Relaxed crystal structures

Ba3Pb5 (Cmcm), relaxed in r2SCAN:
{"group": "Cmcm", "cell": {"a": 11.298, "b": 9.236, "c": 11.458}, "sites": [["Ba", "4c", 0, 0.1391, 0.25], ["Ba", "8e", 0.2941, 0, 0], ["Pb", "4c", 0, 0.5432, 0.25], ["Pb", "8f", 0, 0.1955, 0.5558], ["Pb", "8g", 0.1986, 0.7865, 0.25]]}

BaPb2Bi (P4/mmm), relaxed in r2SCAN:
{"group": "P4/mmm", "cell": {"a": 5.081, "c": 5.234}, "sites": [["Ba", "1a", 0, 0, 0], ["Bi", "1c", 0.5, 0.5, 0], ["Pb", "2e", 0, 0.5, 0.5]]}

Ba2Pb5Bi (I4/mmm), relaxed in r2SCAN:
{"group": "I4/mmm", "cell": {"a": 7.229, "c": 10.296}, "sites": [["Ba", "4c", 0, 0.5, 0], ["Bi", "2a", 0, 0, 0], ["Pb", "2b", 0, 0, 0.5], ["Pb", "8f", 0.25, 0.25, 0.25]]}

BaPb2Bi (R-3m), relaxed in r2SCAN:
{"group": "R-3m", "cell": {"a": 7.441, "c": 26.213}, "sites": [["Ba", "3a", 0, 0, 0], ["Ba", "6c", 0, 0, 0.2213], ["Bi", "9e", 0.5, 0, 0], ["Pb", "18h", 0.4749, 0.5251, 0.2231]]}

BaPb2Bi (I4/mmm), relaxed in r2SCAN:
{"group": "I4/mmm", "cell": {"a": 7.383, "c": 10.362}, "sites": [["Ba", "4d", 0, 0.5, 0.25], ["Pb", "8h", 0.2261, 0.2261, 0], ["Bi", "4e", 0, 0, 0.2278]]}

Ba3Tl2Pb7 (C2/m), relaxed in r2SCAN:
{"group": "C2/m", "cell": {"a": 12.869, "b": 7.414, "c": 9.654, "beta": 117.22}, "sites": [["Ba", "2a", 0, 0, 0], ["Ba", "4i", 0.2159, 0, 0.6486], ["Tl", "4e", 0.25, 0.25, 0], ["Pb", "2b", 0, 0.5, 0], ["Pb", "8j", 0.0136, 0.2869, 0.327], ["Pb", "4i", 0.3009, 0, 0.3331]]}
